Relaxed structures: Cmcm ZrSi2(010) on Pm-3m RbGeI3(100)

10 cells of ZrSi2(010) on 4 of RbGeI3(100), with [301] along [001]; the film is strained by +0.6% and +0.1% in the plane and −0.1% along its normal. The learned potential PET-MAD placed the film on the substrate, for up to three pairs of terminations. DFT then relaxed up to 6 Å on each side of the interface, with the rest of the substrate held and the rest of the film rigid, and the same atoms of each slab alone.

The interface (16 Ge, 48 I, 16 Rb, 80 Si and 40 Zr atoms), relaxed in r2SCAN+rVV10:
200
Lattice="0 11.6519 0 -11.6519 0 0 0 0 51.84" pbc="T T F"
I -3.675 0.191 6.792
I -3.675 6.017 6.792
Ge -2.766 2.737 6.978
Ge -2.766 8.563 6.978
I -0.131 2.449 7.403
I -0.131 8.275 7.403
I -3.428 3.052 9.667
I -3.428 8.878 9.667
I -8.545 2.946 9.763
I -8.545 8.772 9.763
Rb -11.451 5.503 9.938
Rb -11.451 11.329 9.938
Rb -5.93 0.075 10.11
Rb -5.93 5.901 10.11
I -8.739 0 12.695
I -2.913 0 12.695
Ge -8.739 2.913 12.695
I -5.826 2.913 12.695
Ge -2.913 2.913 12.695
I 0 2.913 12.695
I -8.739 5.826 12.695
I -2.913 5.826 12.695
Ge -8.739 8.739 12.695
I -5.826 8.739 12.695
Ge -2.913 8.739 12.695
I 0 8.739 12.695
Rb -5.826 0 15.608
Rb 0 0 15.608
I -8.739 2.913 15.608
I -2.913 2.913 15.608
Rb -5.826 5.826 15.608
Rb 0 5.826 15.608
I -8.739 8.739 15.608
I -2.913 8.739 15.608
I -8.739 0 18.521
I -2.913 0 18.521
Ge -8.739 2.913 18.521
I -5.826 2.913 18.521
Ge -2.913 2.913 18.521
I 0 2.913 18.521
I -8.739 5.826 18.521
I -2.913 5.826 18.521
Ge -8.739 8.739 18.521
I -5.826 8.739 18.521
Ge -2.913 8.739 18.521
I 0 8.739 18.521
Rb -5.826 0 21.434
Rb 0 0 21.434
I -8.739 2.913 21.434
I -2.913 2.913 21.434
Rb -5.826 5.826 21.434
Rb 0 5.826 21.434
I -8.739 8.739 21.434
I -2.913 8.739 21.434
I -8.739 0 24.347
I -2.913 0 24.347
Ge -8.739 2.913 24.347
I -5.826 2.913 24.347
Ge -2.913 2.913 24.347
I 0 2.913 24.347
I -8.739 5.826 24.347
I -2.913 5.826 24.347
Ge -8.739 8.739 24.347
I -5.826 8.739 24.347
Ge -2.913 8.739 24.347
I 0 8.739 24.347
Rb -0.101 0.019 26.697
Rb -11.555 5.729 26.744
Rb -5.933 11.65 26.744
Rb -5.869 5.879 26.821
I -3.014 8.792 27.25
I -2.763 2.929 27.3
I -8.777 2.968 27.345
I -8.672 8.68 27.351
I -1.046 6.995 30.047
I -10.257 11.587 30.034
I -5.607 3.613 30.054
I -4.301 11.48 30.058
Ge -9.623 4.095 30.975
Ge -7.337 8.622 31.011
Zr -2.741 0.506 32.437
Zr -10.803 1.759 32.391
Zr -7.382 2.951 32.431
Zr -3.934 4.036 32.44
Zr -0.285 5.194 32.389
Zr -1.529 8.636 32.437
Zr -9.604 9.857 32.418
Zr -8.534 6.387 32.502
Zr -6.149 10.951 32.46
Zr -5.12 7.553 32.557
Si -1.548 2.87 32.77
Si -0.401 11.002 33.033
Si -8.455 0.563 33.065
Si -2.751 6.338 33.084
Si -10.822 7.571 33.124
Si -3.833 9.789 33.136
Si -5.041 1.699 33.157
Si -6.227 5.243 33.183
Si -9.697 4.036 33.355
Si -7.372 8.711 33.387
Si -3.216 2.313 34.586
Si -11.531 3.42 34.64
Si -0.96 6.943 34.616
Si -10.274 11.604 34.576
Si -6.788 1.116 34.676
Si -4.444 5.785 34.698
Si -2.101 10.45 34.661
Si -7.922 4.621 34.762
Si -9.142 8.088 34.766
Si -5.579 9.3 34.756
Zr -0.941 1.102 35.513
Zr -9.129 2.284 35.52
Zr -5.595 3.43 35.513
Zr -2.124 4.635 35.524
Zr -10.299 5.754 35.526
Zr -6.781 6.958 35.546
Zr -3.265 8.107 35.514
Zr -11.444 9.29 35.508
Zr -7.956 10.445 35.532
Zr -4.436 11.638 35.51
Si -8.527 0.539 37.652
Si -2.701 0.539 37.654
Si -10.857 1.704 37.654
Si -5.031 1.704 37.652
Si -7.362 2.87 37.654
Si -1.536 2.87 37.652
Si -9.692 4.035 37.652
Si -3.866 4.035 37.654
Si -6.196 5.2 37.652
Si -0.37 5.2 37.654
Si -8.527 6.365 37.654
Si -2.701 6.365 37.652
Si -10.857 7.53 37.652
Si -5.031 7.53 37.654
Si -7.362 8.696 37.652
Si -1.536 8.696 37.654
Si -9.692 9.861 37.654
Si -3.866 9.861 37.652
Si -6.196 11.026 37.654
Si -0.37 11.026 37.652
Zr -6.779 1.122 39.789
Zr -3.283 2.287 39.789
Zr -11.44 3.452 39.789
Zr -7.944 4.617 39.789
Zr -4.449 5.782 39.789
Zr -0.953 6.948 39.789
Zr -9.109 8.113 39.789
Zr -5.614 9.278 39.789
Zr -2.118 10.443 39.789
Zr -10.274 11.609 39.789
Si -0.953 1.122 40.584
Si -9.109 2.287 40.584
Si -5.614 3.452 40.584
Si -2.118 4.617 40.584
Si -10.274 5.782 40.584
Si -6.779 6.948 40.584
Si -3.283 8.113 40.584
Si -11.44 9.278 40.584
Si -7.944 10.443 40.584
Si -4.449 11.609 40.584
Si -2.701 0.535 42.137
Si -10.857 1.701 42.137
Si -7.362 2.866 42.137
Si -3.866 4.031 42.137
Si -0.371 5.196 42.137
Si -8.527 6.361 42.137
Si -5.032 7.527 42.137
Si -1.536 8.692 42.137
Si -9.692 9.857 42.137
Si -6.197 11.022 42.137
Zr -8.527 0.534 42.878
Zr -5.032 1.699 42.878
Zr -1.536 2.864 42.878
Zr -9.692 4.03 42.878
Zr -6.197 5.195 42.878
Zr -2.701 6.36 42.878
Zr -10.858 7.525 42.878
Zr -7.362 8.69 42.878
Zr -3.866 9.856 42.878
Zr -0.371 11.021 42.878
Si -6.78 1.114 45.047
Si -0.956 1.121 45.048
Si -9.112 2.286 45.048
Si -3.285 2.279 45.047
Si -11.441 3.444 45.047
Si -5.616 3.451 45.048
Si -7.946 4.609 45.047
Si -2.121 4.617 45.048
Si -10.277 5.782 45.048
Si -4.45 5.774 45.047
Si -6.782 6.947 45.048
Si -0.954 6.94 45.047
Si -9.111 8.105 45.047
Si -3.286 8.112 45.048
Si -11.442 9.277 45.048
Si -5.615 9.27 45.047
Si -7.947 10.443 45.048
Si -2.12 10.435 45.047
Si -10.276 11.6 45.047
Si -4.451 11.608 45.048

The strained slab of Cmcm ZrSi2(010) alone (80 Si and 40 Zr atoms), relaxed in r2SCAN+rVV10:
120
Lattice="0 11.6519 0 -11.6519 0 0 0 0 25.6" pbc="T T F"
Zr -2.701 0.547 6.556
Zr -10.858 1.712 6.552
Zr -7.362 2.877 6.555
Zr -3.867 4.042 6.552
Zr -0.371 5.208 6.556
Zr -8.528 6.373 6.552
Zr -5.032 7.538 6.556
Zr -1.536 8.703 6.552
Zr -9.692 9.868 6.556
Zr -6.197 11.033 6.552
Si -8.527 0.547 6.808
Si -1.536 2.877 6.812
Si -6.197 5.208 6.808
Si -10.858 7.538 6.816
Si -3.866 9.868 6.809
Si -5.032 1.711 7.016
Si -9.693 4.042 7.015
Si -2.701 6.372 7.015
Si -7.362 8.703 7.017
Si -0.371 11.033 7.016
Si -6.811 1.119 8.614
Si -3.253 2.305 8.615
Si -11.471 3.449 8.615
Si -7.914 4.636 8.614
Si -4.48 5.779 8.614
Si -0.923 6.966 8.615
Si -9.14 8.11 8.616
Si -5.583 9.297 8.615
Si -2.15 10.44 8.614
Si -10.244 11.627 8.614
Zr -0.948 1.113 9.502
Zr -9.115 2.311 9.502
Zr -5.609 3.443 9.502
Zr -2.124 4.641 9.502
Zr -10.27 5.774 9.502
Zr -6.784 6.972 9.502
Zr -3.279 8.104 9.502
Zr -11.445 9.302 9.502
Zr -7.939 10.434 9.502
Zr -4.454 11.633 9.502
Si -8.527 0.546 11.624
Si -2.701 0.546 11.626
Si -10.857 1.712 11.626
Si -5.032 1.712 11.624
Si -7.362 2.877 11.626
Si -1.536 2.877 11.624
Si -9.692 4.042 11.624
Si -3.866 4.042 11.626
Si -6.197 5.207 11.624
Si -0.371 5.207 11.626
Si -8.527 6.372 11.626
Si -2.701 6.372 11.624
Si -10.857 7.538 11.624
Si -5.032 7.538 11.626
Si -7.362 8.703 11.624
Si -1.536 8.703 11.626
Si -9.692 9.868 11.626
Si -3.866 9.868 11.624
Si -6.197 11.033 11.626
Si -0.371 11.033 11.624
Zr -6.779 1.129 13.761
Zr -3.284 2.294 13.761
Zr -11.44 3.46 13.761
Zr -7.945 4.625 13.761
Zr -4.449 5.79 13.761
Zr -0.953 6.955 13.761
Zr -9.11 8.12 13.761
Zr -5.614 9.285 13.761
Zr -2.119 10.451 13.761
Zr -10.275 11.616 13.761
Si -0.953 1.129 14.556
Si -9.11 2.294 14.556
Si -5.614 3.46 14.556
Si -2.119 4.625 14.556
Si -10.275 5.79 14.556
Si -6.779 6.955 14.556
Si -3.284 8.12 14.556
Si -11.44 9.285 14.556
Si -7.945 10.451 14.556
Si -4.449 11.616 14.556
Si -2.702 0.543 16.109
Si -10.858 1.708 16.109
Si -7.362 2.873 16.109
Si -3.867 4.038 16.109
Si -0.371 5.203 16.109
Si -8.528 6.369 16.109
Si -5.032 7.534 16.109
Si -1.536 8.699 16.109
Si -9.693 9.864 16.109
Si -6.197 11.029 16.109
Zr -8.528 0.541 16.851
Zr -5.032 1.707 16.851
Zr -1.537 2.872 16.851
Zr -9.693 4.037 16.851
Zr -6.197 5.202 16.851
Zr -2.702 6.367 16.851
Zr -10.858 7.532 16.851
Zr -7.363 8.698 16.851
Zr -3.867 9.863 16.851
Zr -0.371 11.028 16.851
Si -6.781 1.121 19.019
Si -0.956 1.128 19.02
Si -9.112 2.294 19.02
Si -3.285 2.286 19.019
Si -11.442 3.451 19.019
Si -5.617 3.459 19.02
Si -7.946 4.617 19.019
Si -2.121 4.624 19.02
Si -10.278 5.789 19.02
Si -4.45 5.782 19.019
Si -0.955 6.947 19.019
Si -6.782 6.954 19.02
Si -9.111 8.112 19.019
Si -3.286 8.12 19.02
Si -11.443 9.285 19.02
Si -5.616 9.277 19.019
Si -7.947 10.45 19.02
Si -2.12 10.443 19.019
Si -10.276 11.608 19.019
Si -4.452 11.615 19.02

The interface (16 Ge, 48 I, 16 Rb, 80 Si and 40 Zr atoms), relaxed in r2SCAN+rVV10:
200
Lattice="0 11.6519 0 -11.6519 0 0 0 0 51.84" pbc="T T F"
I -3.675 0.191 6.634
I -3.675 6.017 6.634
Ge -2.766 2.737 6.82
Ge -2.766 8.563 6.82
I -0.131 2.449 7.245
I -0.131 8.275 7.245
I -3.428 3.052 9.509
I -3.428 8.878 9.509
I -8.545 2.946 9.604
I -8.545 8.772 9.604
Rb -11.451 5.503 9.78
Rb -11.451 11.329 9.78
Rb -5.93 0.075 9.952
Rb -5.93 5.901 9.952
I -8.739 0 12.537
I -2.913 0 12.537
Ge -8.739 2.913 12.537
I -5.826 2.913 12.537
Ge -2.913 2.913 12.537
I 0 2.913 12.537
I -8.739 5.826 12.537
I -2.913 5.826 12.537
Ge -8.739 8.739 12.537
I -5.826 8.739 12.537
Ge -2.913 8.739 12.537
I 0 8.739 12.537
Rb -5.826 0 15.45
Rb 0 0 15.45
I -8.739 2.913 15.45
I -2.913 2.913 15.45
Rb -5.826 5.826 15.45
Rb 0 5.826 15.45
I -8.739 8.739 15.45
I -2.913 8.739 15.45
I -8.739 0 18.363
I -2.913 0 18.363
Ge -8.739 2.913 18.363
I -5.826 2.913 18.363
Ge -2.913 2.913 18.363
I 0 2.913 18.363
I -8.739 5.826 18.363
I -2.913 5.826 18.363
Ge -8.739 8.739 18.363
I -5.826 8.739 18.363
Ge -2.913 8.739 18.363
I 0 8.739 18.363
Rb -5.826 0 21.276
Rb 0 0 21.276
I -8.739 2.913 21.276
I -2.913 2.913 21.276
Rb -5.826 5.826 21.276
Rb 0 5.826 21.276
I -8.739 8.739 21.276
I -2.913 8.739 21.276
I -8.739 0 24.189
I -2.913 0 24.189
Ge -8.739 2.913 24.189
I -5.826 2.913 24.189
Ge -2.913 2.913 24.189
I 0 2.913 24.189
I -8.739 5.826 24.189
I -2.913 5.826 24.189
Ge -8.739 8.739 24.189
I -5.826 8.739 24.189
Ge -2.913 8.739 24.189
I 0 8.739 24.189
Rb -5.756 5.912 26.567
Rb -0.008 0.035 26.682
Rb -11.641 5.836 26.651
Rb -5.791 11.618 26.693
I -2.791 3.027 27.075
I -8.893 3.03 27.162
I -8.715 8.661 27.178
I -2.886 8.776 27.176
I -8.553 11.649 29.767
I -6.189 4.88 29.905
I -4.204 1.251 30.036
I -5.692 8.957 30.344
Ge -9.416 2.405 30.429
Ge -9.364 7.916 30.565
Si -11.14 1.552 32.01
Si -8.791 6.183 32.029
Si -9.941 9.629 32.078
Si -2.998 0.343 32.22
Si -7.597 2.688 32.16
Si -0.594 4.994 32.503
Si -5.254 7.314 32.455
Si -1.756 8.528 32.528
Si -4.09 3.884 32.579
Si -6.47 10.874 32.83
Zr -8.819 0.341 32.898
Zr -6.464 5.005 32.92
Zr -0.607 10.882 32.918
Zr -5.249 1.538 32.975
Zr -1.766 2.669 32.993
Zr -9.926 3.839 32.984
Zr -2.902 6.189 33.025
Zr -11.132 7.322 32.975
Zr -7.573 8.502 32.959
Zr -4.104 9.667 33.021
Si -7.04 0.932 35.08
Si -1.192 0.941 35.072
Si -9.353 2.106 35.052
Si -3.529 2.121 35.1
Si -5.862 3.291 35.083
Si -0.035 3.28 35.095
Si -2.364 4.434 35.11
Si -8.192 4.451 35.087
Si -10.525 5.587 35.087
Si -4.718 5.613 35.103
Si -7.032 6.77 35.08
Si -1.196 6.769 35.11
Si -9.374 7.916 35.075
Si -3.52 7.949 35.11
Si -5.867 9.098 35.121
Si -0.043 9.11 35.079
Si -8.193 10.261 35.08
Si -2.327 10.296 35.089
Si -10.52 11.426 35.062
Si -4.692 11.434 35.107
Zr -2.947 0.367 37.241
Zr -11.104 1.532 37.241
Zr -7.608 2.697 37.241
Zr -4.112 3.862 37.241
Zr -0.617 5.027 37.241
Zr -8.773 6.193 37.241
Zr -5.278 7.358 37.241
Zr -1.782 8.523 37.241
Zr -9.938 9.688 37.241
Zr -6.443 10.853 37.241
Si -8.773 0.367 38.035
Si -5.278 1.532 38.035
Si -1.782 2.697 38.035
Si -9.938 3.862 38.035
Si -6.443 5.027 38.035
Si -2.947 6.193 38.035
Si -11.104 7.358 38.035
Si -7.608 8.523 38.035
Si -4.112 9.688 38.035
Si -0.617 10.853 38.035
Si -7.025 0.949 39.575
Si -3.53 2.114 39.575
Si -0.034 3.28 39.575
Si -8.191 4.445 39.575
Si -4.695 5.61 39.575
Si -1.199 6.775 39.575
Si -9.356 7.94 39.575
Si -5.86 9.106 39.575
Si -2.365 10.271 39.575
Si -10.521 11.436 39.575
Zr -1.199 0.949 40.37
Zr -9.356 2.114 40.37
Zr -5.86 3.28 40.37
Zr -2.365 4.445 40.37
Zr -10.521 5.61 40.37
Zr -7.025 6.775 40.37
Zr -3.53 7.94 40.37
Zr -0.034 9.106 40.37
Zr -8.191 10.271 40.37
Zr -4.695 11.436 40.37
Si -8.774 0.367 42.519
Si -2.948 0.37 42.517
Si -11.104 1.536 42.517
Si -5.279 1.532 42.519
Si -7.609 2.701 42.517
Si -1.783 2.697 42.519
Si -9.939 3.862 42.519
Si -4.113 3.866 42.517
Si -6.444 5.027 42.519
Si -0.617 5.031 42.517
Si -8.774 6.196 42.517
Si -2.948 6.192 42.519
Si -11.105 7.358 42.519
Si -5.278 7.362 42.517
Si -7.609 8.523 42.519
Si -1.782 8.527 42.517
Si -9.939 9.692 42.517
Si -4.114 9.688 42.519
Si -6.443 10.857 42.517
Si -0.618 10.853 42.519
Zr -7.029 0.949 44.632
Zr -3.534 2.115 44.632
Zr -0.038 3.28 44.632
Zr -8.194 4.445 44.632
Zr -4.699 5.61 44.632
Zr -1.203 6.775 44.632
Zr -9.359 7.941 44.632
Zr -5.864 9.106 44.632
Zr -2.368 10.271 44.632
Zr -10.525 11.436 44.632
Si -1.203 0.949 45.206
Si -9.36 2.114 45.206
Si -5.864 3.279 45.206
Si -2.368 4.444 45.206
Si -10.525 5.61 45.206
Si -7.029 6.775 45.206
Si -3.534 7.94 45.206
Si -0.038 9.105 45.206
Si -8.194 10.27 45.206
Si -4.699 11.436 45.206

The strained slab of Cmcm ZrSi2(010) alone (80 Si and 40 Zr atoms), relaxed in r2SCAN+rVV10:
120
Lattice="0 11.6519 0 -11.6519 0 0 0 0 25.92" pbc="T T F"
Si -3.941 3.914 6.643
Si -6.272 10.907 6.646
Si -2.776 0.419 6.671
Si -10.933 1.584 6.654
Si -7.439 2.75 6.664
Si -0.446 5.081 6.662
Si -8.602 6.246 6.661
Si -5.107 7.41 6.663
Si -1.613 8.576 6.653
Si -9.767 9.74 6.66
Zr -8.602 0.418 7.179
Zr -5.108 1.585 7.179
Zr -1.611 2.751 7.179
Zr -9.769 3.915 7.18
Zr -6.271 5.079 7.179
Zr -2.776 6.245 7.179
Zr -10.934 7.411 7.179
Zr -7.437 8.577 7.179
Zr -3.943 9.741 7.179
Zr -0.445 10.905 7.179
Si -6.855 1.003 9.299
Si -1.029 1.002 9.295
Si -9.185 2.168 9.295
Si -3.359 2.167 9.299
Si -11.516 3.333 9.299
Si -5.69 3.333 9.294
Si -8.019 4.497 9.299
Si -2.193 4.498 9.294
Si -10.35 5.663 9.295
Si -4.524 5.663 9.299
Si -6.854 6.829 9.295
Si -1.029 6.828 9.299
Si -9.185 7.994 9.299
Si -3.36 7.993 9.295
Si -11.515 9.159 9.295
Si -5.689 9.158 9.299
Si -8.02 10.324 9.295
Si -2.194 10.324 9.3
Si -10.35 11.488 9.299
Si -4.524 11.489 9.295
Zr -2.776 0.419 11.436
Zr -10.933 1.585 11.436
Zr -7.437 2.75 11.436
Zr -3.942 3.915 11.436
Zr -0.446 5.08 11.436
Zr -8.602 6.245 11.436
Zr -5.107 7.411 11.436
Zr -1.611 8.576 11.436
Zr -9.768 9.741 11.436
Zr -6.272 10.906 11.436
Si -8.602 0.419 12.231
Si -5.107 1.585 12.231
Si -1.611 2.75 12.231
Si -9.768 3.915 12.231
Si -6.272 5.08 12.231
Si -2.776 6.245 12.231
Si -10.933 7.411 12.231
Si -7.437 8.576 12.231
Si -3.942 9.741 12.231
Si -0.446 10.906 12.231
Si -6.855 1.002 13.771
Si -3.359 2.167 13.771
Si -11.515 3.332 13.771
Si -8.02 4.498 13.771
Si -4.524 5.663 13.771
Si -1.029 6.828 13.771
Si -9.185 7.993 13.771
Si -5.689 9.158 13.771
Si -2.194 10.323 13.771
Si -10.35 11.489 13.771
Zr -1.029 1.002 14.565
Zr -9.185 2.167 14.565
Zr -5.689 3.332 14.565
Zr -2.194 4.498 14.565
Zr -10.35 5.663 14.565
Zr -6.855 6.828 14.565
Zr -3.359 7.993 14.565
Zr -11.515 9.158 14.565
Zr -8.02 10.323 14.565
Zr -4.524 11.489 14.565
Si -8.604 0.419 16.714
Si -2.777 0.423 16.713
Si -10.933 1.588 16.713
Si -5.108 1.585 16.714
Si -1.612 2.75 16.714
Si -7.438 2.754 16.713
Si -9.769 3.915 16.714
Si -3.942 3.919 16.713
Si -6.273 5.08 16.714
Si -0.447 5.084 16.713
Si -8.603 6.249 16.713
Si -2.778 6.245 16.714
Si -10.934 7.41 16.714
Si -5.107 7.414 16.713
Si -7.438 8.576 16.714
Si -1.612 8.579 16.713
Si -9.768 9.745 16.713
Si -3.943 9.741 16.714
Si -6.273 10.91 16.713
Si -0.447 10.906 16.714
Zr -6.858 1.002 18.828
Zr -3.363 2.167 18.828
Zr -11.519 3.333 18.828
Zr -8.024 4.498 18.828
Zr -4.528 5.663 18.828
Zr -1.032 6.828 18.828
Zr -9.189 7.993 18.828
Zr -5.693 9.159 18.828
Zr -2.198 10.324 18.828
Zr -10.354 11.489 18.828
Si -1.032 1.002 19.402
Si -9.189 2.167 19.402
Si -5.693 3.332 19.402
Si -2.198 4.497 19.402
Si -10.354 5.662 19.402
Si -6.858 6.828 19.402
Si -3.363 7.993 19.402
Si -11.519 9.158 19.402
Si -8.024 10.323 19.402
Si -4.528 11.488 19.402

The interface (16 Ge, 48 I, 16 Rb, 80 Si and 40 Zr atoms), relaxed in r2SCAN+rVV10:
200
Lattice="0 11.6519 0 -11.6519 0 0 0 0 51.84" pbc="T T F"
I -3.675 0.191 6.784
I -3.675 6.017 6.784
Ge -2.766 2.737 6.97
Ge -2.766 8.563 6.97
I -0.131 2.449 7.395
I -0.131 8.275 7.395
I -3.428 3.052 9.659
I -3.428 8.878 9.659
I -8.545 2.946 9.754
I -8.545 8.772 9.754
Rb -11.451 5.503 9.93
Rb -11.451 11.329 9.93
Rb -5.93 0.075 10.102
Rb -5.93 5.901 10.102
I -8.739 0 12.687
I -2.913 0 12.687
Ge -8.739 2.913 12.687
I -5.826 2.913 12.687
Ge -2.913 2.913 12.687
I 0 2.913 12.687
I -8.739 5.826 12.687
I -2.913 5.826 12.687
Ge -8.739 8.739 12.687
I -5.826 8.739 12.687
Ge -2.913 8.739 12.687
I 0 8.739 12.687
Rb -5.826 0 15.6
Rb 0 0 15.6
I -8.739 2.913 15.6
I -2.913 2.913 15.6
Rb -5.826 5.826 15.6
Rb 0 5.826 15.6
I -8.739 8.739 15.6
I -2.913 8.739 15.6
I -8.739 0 18.513
I -2.913 0 18.513
Ge -8.739 2.913 18.513
I -5.826 2.913 18.513
Ge -2.913 2.913 18.513
I 0 2.913 18.513
I -8.739 5.826 18.513
I -2.913 5.826 18.513
Ge -8.739 8.739 18.513
I -5.826 8.739 18.513
Ge -2.913 8.739 18.513
I 0 8.739 18.513
Rb -5.826 0 21.426
Rb 0 0 21.426
I -8.739 2.913 21.426
I -2.913 2.913 21.426
Rb -5.826 5.826 21.426
Rb 0 5.826 21.426
I -8.739 8.739 21.426
I -2.913 8.739 21.426
I -8.739 0 24.339
I -2.913 0 24.339
Ge -8.739 2.913 24.339
I -5.826 2.913 24.339
Ge -2.913 2.913 24.339
I 0 2.913 24.339
I -8.739 5.826 24.339
I -2.913 5.826 24.339
Ge -8.739 8.739 24.339
I -5.826 8.739 24.339
Ge -2.913 8.739 24.339
I 0 8.739 24.339
Rb -0.069 11.642 26.744
Rb -0.158 5.847 26.756
Rb -5.827 11.598 26.826
Rb -5.788 5.737 26.868
I -8.714 2.608 27.213
I -2.9 2.934 27.324
I -2.902 8.737 27.308
I -8.717 9.049 27.277
I -8.985 5.862 29.168
I -9.788 0.255 29.967
I -5.775 2.064 30.135
I -5.814 8.143 30.081
Ge -9.829 3.676 30.421
Ge -10.161 8.375 30.911
Si -10.889 0.602 32.19
Si -2.471 9.05 32.448
Si -6.74 1.727 32.453
Si -8.475 3.362 32.513
Si -10.96 4.548 32.529
Si -6.023 7.567 32.517
Si -3.588 0.743 32.647
Si -2.908 2.996 32.642
Si -4.774 4.58 32.576
Si -3.609 6.604 32.614
Si -4.847 10.369 32.647
Si -0.586 2.438 32.66
Si -7.317 5.511 32.684
Si -1.398 5.689 32.731
Si -9.623 6.675 32.75
Si -0.348 7.882 32.736
Si -8.457 9.071 32.69
Si -7.093 11.081 32.67
Si -1.478 11.27 32.771
Si -10.745 9.992 32.943
Zr -10.232 2.68 34.676
Zr -6.655 3.809 34.719
Zr -4.329 8.453 34.674
Zr -5.503 0.313 34.843
Zr -7.833 7.301 34.8
Zr -1.988 1.457 34.912
Zr -3.142 4.955 34.882
Zr -11.32 6.137 34.897
Zr -0.879 9.603 34.929
Zr -8.983 10.764 34.854
Si -7.861 1.496 35.532
Si -5.497 6.125 35.549
Si -3.198 10.788 35.549
Si -11.317 0.305 35.574
Si -4.34 2.639 35.561
Si -0.832 3.796 35.587
Si -8.985 4.949 35.566
Si -2.024 7.291 35.556
Si -10.157 8.46 35.591
Si -6.65 9.618 35.566
Si -9.582 0.882 37.118
Si -6.086 2.047 37.118
Si -2.591 3.212 37.118
Si -10.747 4.377 37.118
Si -7.251 5.543 37.118
Si -3.756 6.708 37.118
Si -0.26 7.873 37.118
Si -8.416 9.038 37.118
Si -4.921 10.203 37.118
Si -1.425 11.369 37.118
Zr -3.756 0.882 37.912
Zr -0.26 2.047 37.912
Zr -8.416 3.212 37.912
Zr -4.921 4.377 37.912
Zr -1.425 5.543 37.912
Zr -9.582 6.708 37.912
Zr -6.086 7.873 37.912
Zr -2.591 9.038 37.912
Zr -10.747 10.203 37.912
Zr -7.251 11.369 37.912
Si -11.33 0.299 40.047
Si -5.503 0.299 40.049
Si -7.834 1.464 40.047
Si -2.008 1.464 40.049
Si -10.164 2.63 40.049
Si -4.338 2.63 40.047
Si -6.669 3.795 40.049
Si -0.843 3.795 40.047
Si -8.999 4.96 40.047
Si -3.173 4.96 40.049
Si -11.33 6.125 40.049
Si -5.503 6.125 40.047
Si -7.834 7.29 40.049
Si -2.008 7.29 40.047
Si -10.164 8.456 40.047
Si -4.338 8.456 40.049
Si -6.669 9.621 40.047
Si -0.843 9.621 40.049
Si -8.999 10.786 40.049
Si -3.173 10.786 40.047
Zr -9.582 0.882 42.158
Zr -6.086 2.047 42.158
Zr -2.591 3.212 42.158
Zr -10.747 4.378 42.158
Zr -7.251 5.543 42.158
Zr -3.756 6.708 42.158
Zr -0.26 7.873 42.158
Zr -8.417 9.038 42.158
Zr -4.921 10.204 42.158
Zr -1.425 11.369 42.158
Si -3.756 0.883 43.063
Si -0.261 2.048 43.063
Si -8.417 3.214 43.063
Si -4.921 4.379 43.063
Si -1.426 5.544 43.063
Si -9.582 6.709 43.063
Si -6.087 7.874 43.063
Si -2.591 9.04 43.063
Si -10.747 10.205 43.063
Si -7.252 11.37 43.063
Si -5.503 0.3 44.747
Si -2.008 1.465 44.747
Si -10.164 2.63 44.747
Si -6.668 3.795 44.747
Si -3.173 4.96 44.747
Si -11.329 6.126 44.747
Si -7.833 7.291 44.747
Si -4.338 8.456 44.747
Si -0.842 9.621 44.747
Si -8.999 10.786 44.747
Zr -11.331 0.3 45.084
Zr -7.836 1.466 45.084
Zr -4.34 2.631 45.084
Zr -0.845 3.796 45.084
Zr -9.001 4.961 45.084
Zr -5.505 6.126 45.084
Zr -2.01 7.291 45.084
Zr -10.166 8.457 45.084
Zr -6.671 9.622 45.084
Zr -3.175 10.787 45.084
